Relaxed structures from a DFT study of a free-standing (101) film of 6 cation layers cut from polar orthorhombic (Pca21) Hf0.5Zr0.5O2; polar axis c, Hf and Zr in alternate planes, 1×2 cell, with 1 × (O²⁻ added on the positive face and O²⁻ taken off on the negative face) per 74 Å² cell

They can include metastable forms, forms that only their symmetry keeps from distorting, and reference structures, such as a clean host or a free molecule. Many lattices were held, and may come from another functional. Learned potentials proposed many of the starting structures, and made any amorphous part.

A film (12 Hf, 48 O and 12 Zr atoms), relaxed in r2SCAN+rVV10:
72
Lattice="5.0387 0 0 0 14.6084 0 0 0 24.9" pbc="T T F"
O 1.683 5.759 6.976
O 4.357 8.009 7.556
O 1.929 9.375 7.765
O 4.377 10.826 7.844
O 2.097 2.145 7.866
Zr 1.202 4.173 8.014
Hf 1.116 7.449 7.984
O 4.424 3.463 8.073
O 2.167 13.037 8.079
Zr 1.183 11.225 8.238
Hf 1.333 0.32 8.31
O 4.703 13.907 8.263
Zr 3.698 9.239 9.022
O 0.384 5.877 9.135
Zr 3.621 2.325 9.57
O 2.641 7.287 9.599
Hf 3.658 12.922 9.662
O 2.656 0.267 9.827
O 0.369 1.352 9.85
O 2.292 4.063 9.772
O 2.626 11.037 9.757
O 0.43 8.627 9.858
Hf 3.749 5.627 10.144
O 0.187 11.604 10.136
O 4.646 3.878 10.778
Zr 1.395 7.644 11.423
O 2.837 9.206 11.447
O 4.661 13.879 11.4
Hf 1.522 10.927 11.548
O 2.355 12.909 11.48
Zr 1.319 0.35 11.552
O 2.73 2.117 11.553
O 4.601 6.657 11.708
Hf 1.347 3.721 11.794
O 2.306 5.615 11.763
O 0.444 9.375 12.433
O 0.394 2.009 12.565
Zr 3.742 13.062 13.105
O 0.448 11.949 13.203
O 2.383 0.151 13.324
O 2.835 11.036 13.281
O 0.33 4.642 13.419
Zr 3.672 5.767 13.421
O 2.283 7.528 13.427
Hf 3.72 9.092 13.414
Hf 3.665 1.802 13.54
O 2.716 3.699 13.543
O 4.771 0.004 14.118
O 4.67 7.458 14.349
Zr 1.325 11.135 14.834
Zr 1.283 3.797 15.132
O 4.687 10.064 15.086
O 2.802 12.902 15.13
O 2.607 5.629 15.216
O 2.241 1.776 15.277
O 4.628 2.625 15.262
O 2.315 9.268 15.269
Hf 1.33 7.334 15.504
Hf 1.313 14.544 15.472
O 0.525 12.591 16.038
O 0.234 5.514 16.051
Zr 3.785 9.247 16.799
O 4.924 0.348 16.864
O 2.235 3.758 16.899
Hf 3.787 13.062 16.867
Zr 3.63 2.025 16.957
Hf 3.589 5.288 17.038
O 0.448 8.371 17.018
O 2.931 7.252 17.158
O 2.509 14.593 17.225
O 3.459 11.162 17.487
O 4.411 3.558 17.924

A film (12 Hf, 48 O and 12 Zr atoms), relaxed in r2SCAN+rVV10:
72
Lattice="5.0387 0 0 0 14.6084 0 0 0 24.9" pbc="T T F"
O 1.553 6.219 7.02
O 4.188 1.41 7.644
O 1.783 2.539 7.848
O 5.018 9.504 7.76
O 2.648 12.541 7.793
O 2.453 9.52 7.897
Zr 1.109 4.569 8.042
Hf 0.859 0.721 8.159
Hf 1.275 7.878 8.163
Zr 1.2 11.283 8.228
O 4.197 4.276 8.278
O 0.201 13.331 8.441
Zr 3.499 2.417 9.291
O 0.559 6.242 9.347
O 2.905 7.458 9.491
Zr 3.76 9.458 9.478
O 2.492 0.23 9.556
Hf 3.557 13.011 9.566
O 2.179 4.139 9.769
O 2.476 11.131 9.822
O 0.236 1.426 9.913
O 0.604 8.716 10.011
O 4.952 11.268 10.019
Hf 3.795 5.601 10.056
O 4.615 3.958 10.831
O 4.614 13.839 11.335
Zr 1.318 0.331 11.406
O 2.71 2.071 11.392
O 2.251 12.921 11.438
Zr 1.373 7.544 11.496
O 2.834 9.239 11.495
Hf 1.396 10.896 11.587
Hf 1.354 3.692 11.731
O 2.341 5.631 11.696
O 4.569 6.73 11.74
O 0.405 1.999 12.528
O 0.426 9.347 12.519
Zr 3.671 13.072 13.04
O 2.344 0.156 13.229
O 0.368 11.918 13.171
O 2.762 11.037 13.262
Hf 3.657 1.786 13.434
O 0.364 4.673 13.392
Zr 3.68 5.736 13.384
O 2.253 7.502 13.441
O 2.723 3.676 13.455
Hf 3.683 9.074 13.474
O 4.717 14.594 14.07
O 4.633 7.446 14.38
Zr 1.276 11.126 14.82
Zr 1.275 3.76 15.072
O 4.632 10.067 15.105
O 2.75 12.905 15.081
O 2.222 1.76 15.2
O 4.604 2.613 15.195
O 2.605 5.588 15.18
O 2.27 9.257 15.274
Hf 1.272 14.546 15.402
Hf 1.302 7.291 15.522
O 0.23 5.487 16.043
O 0.485 12.587 15.998
O 4.893 0.332 16.809
Zr 3.742 9.235 16.812
Hf 3.742 13.064 16.816
Zr 3.603 2.002 16.891
O 2.208 3.721 16.851
Hf 3.568 5.249 17.004
O 0.406 8.358 17.021
O 2.889 7.218 17.14
O 2.473 14.6 17.166
O 3.415 11.166 17.463
O 4.382 3.526 17.88

A film (12 Hf, 48 O and 12 Zr atoms), relaxed in r2SCAN+rVV10:
72
Lattice="5.0387 0 0 0 14.6084 0 0 0 24.9" pbc="T T F"
O 1.709 13.348 6.976
O 1.867 5.939 7.069
O 4.341 1.126 7.679
O 1.923 2.333 7.81
O 2.213 9.459 7.821
O 4.48 10.912 7.94
Zr 1.224 11.689 7.896
Hf 1.075 0.43 8.045
Zr 1.23 4.28 8.034
Hf 1.496 7.582 8.174
O 4.317 4.027 8.312
O 0.336 13.315 9.029
Zr 3.639 2.189 9.274
O 0.558 6.095 9.251
Zr 3.68 9.686 9.404
O 2.891 7.427 9.536
O 2.623 0.138 9.615
O 0.374 8.636 9.629
O 2.288 11.441 9.631
O 2.24 3.986 9.772
O 0.383 1.402 9.946
Hf 3.829 5.472 10.032
Hf 3.704 13.012 10.023
O 4.633 11.243 10.658
O 4.637 3.957 10.945
O 2.699 9.366 11.328
Zr 1.34 7.586 11.384
Zr 1.358 0.366 11.45
O 2.775 1.991 11.476
O 2.326 5.621 11.636
Hf 1.35 10.991 11.623
O 2.261 12.921 11.64
O 4.586 13.93 11.622
O 4.595 6.699 11.658
Hf 1.404 3.651 11.758
O 0.378 9.282 12.382
O 0.439 1.986 12.61
Zr 3.691 5.736 13.322
O 2.284 7.544 13.3
O 0.376 11.9 13.326
Zr 3.655 13.042 13.274
O 2.313 0.139 13.362
O 0.392 4.693 13.409
Hf 3.69 9.087 13.421
O 2.735 10.99 13.363
Hf 3.669 1.752 13.506
O 2.748 3.668 13.471
O 4.642 7.438 14.324
O 4.673 14.6 14.258
Zr 1.29 11.098 14.944
Zr 1.286 3.778 15.08
O 2.626 5.629 15.142
O 4.65 10.003 15.099
O 2.737 12.883 15.215
O 2.231 1.776 15.278
O 4.616 2.633 15.252
O 2.279 9.197 15.283
Hf 1.286 7.282 15.49
Hf 1.28 14.564 15.511
O 0.249 5.496 16.047
O 0.47 12.579 16.1
Zr 3.736 9.184 16.816
O 4.907 0.353 16.937
Zr 3.621 2.032 16.949
O 2.221 3.766 16.86
Hf 3.752 13.065 16.938
Hf 3.579 5.272 16.998
O 0.403 8.31 17.017
O 2.887 7.214 17.161
O 2.482 14.605 17.252
O 3.39 11.126 17.473
O 4.382 3.568 17.924

A film (12 Hf, 48 O and 12 Zr atoms), relaxed in r2SCAN+rVV10:
72
Lattice="5.0387 0 0 0 14.6084 0 0 0 25" pbc="T T F"
O 1.703 5.826 7.021
O 4.297 8.065 7.602
O 2.133 2.115 7.929
O 1.837 9.471 7.919
Zr 1.212 4.204 7.999
Hf 1.054 7.511 8.045
O 4.346 10.849 7.973
O 4.466 3.412 8.063
O 2.32 13.063 8.157
Hf 1.393 0.282 8.395
Zr 1.121 11.369 8.417
O 4.906 13.626 8.466
O 0.321 5.853 9.088
Zr 3.64 9.3 9.08
Zr 3.64 2.342 9.595
O 2.579 7.326 9.662
O 2.286 4.082 9.758
O 2.689 0.264 9.913
O 0.349 1.298 9.877
O 0.321 8.547 9.934
O 2.564 11.096 9.922
Hf 3.655 12.911 9.86
Hf 3.703 5.664 10.125
O 0.128 11.562 10.333
O 4.629 3.898 10.782
Zr 1.345 7.672 11.485
Zr 1.323 0.358 11.644
O 2.713 2.151 11.579
O 2.766 9.227 11.589
O 4.64 13.941 11.59
O 2.254 5.625 11.745
O 4.589 6.584 11.715
O 2.339 12.938 11.685
Hf 1.336 3.735 11.774
Hf 1.471 10.95 11.761
O 0.366 9.357 12.541
O 0.383 2.047 12.587
O 0.35 11.958 13.348
Zr 3.714 13.081 13.332
Zr 3.63 5.78 13.384
O 2.327 0.272 13.463
O 2.729 3.765 13.542
O 0.361 4.639 13.478
O 2.267 7.449 13.466
O 2.76 11.005 13.49
Hf 3.679 1.863 13.583
Hf 3.65 9.066 13.554
O 4.709 0.146 14.315
O 4.664 7.357 14.329
Zr 1.281 3.854 15.091
Zr 1.286 11.124 15.09
O 2.623 12.955 15.171
O 4.651 2.73 15.264
O 2.732 5.642 15.35
O 2.221 9.13 15.319
O 4.617 9.986 15.295
O 2.274 1.939 15.421
Hf 1.296 0.001 15.577
Hf 1.274 7.31 15.584
O 0.238 12.819 16.045
O 0.456 5.34 16.226
O 2.205 11.108 16.887
Zr 3.721 1.924 16.955
O 4.895 7.717 17.012
Zr 3.612 9.389 16.994
Hf 3.575 12.599 17.027
O 0.363 0.99 17.113
Hf 3.74 5.836 17.063
O 2.863 14.531 17.221
O 2.471 7.391 17.338
O 3.383 3.881 17.599
O 4.363 10.929 17.979
